Relaxed crystal structures

Hg(NH2)Cl (Pmma), relaxed in vdW-DF3-opt2:
{"group": "Pmma", "cell": {"a": 6.796, "b": 4.377, "c": 5.072}, "sites": [["Hg", "2a", 0, 0, 0], ["N", "2e", 0.25, 0, 0.2387], ["H", "4k", 0.25, 0.1892, 0.3623], ["Cl", "2f", 0.25, 0.5, 0.7165]]}

Hg(NH2)Br (Pmma), relaxed in vdW-DF3-opt2:
{"group": "Pmma", "cell": {"a": 6.857, "b": 4.516, "c": 5.328}, "sites": [["Hg", "2a", 0, 0, 0], ["N", "2e", 0.25, 0, 0.2267], ["H", "4k", 0.25, 0.1832, 0.3442], ["Br", "2f", 0.25, 0.5, 0.7136]]}

CaMg2N2 (P-3m1), relaxed in vdW-DF3-opt2:
{"group": "P-3m1", "cell": {"a": 3.531, "c": 6.048}, "sites": [["Ca", "1a", 0, 0, 0], ["Mg", "2d", "1/3", "2/3", 0.6414], ["N", "2d", "1/3", "2/3", 0.2647]]}

LiMgBN2 (I-4m2), relaxed in vdW-DF3-opt2:
{"group": "I-4m2", "cell": {"a": 3.77, "c": 8.899}, "sites": [["B", "2a", 0, 0, 0], ["Li", "2c", 0, 0.5, 0.25], ["Mg", "2d", 0, 0.5, 0.75], ["N", "4e", 0, 0, 0.1507]]}
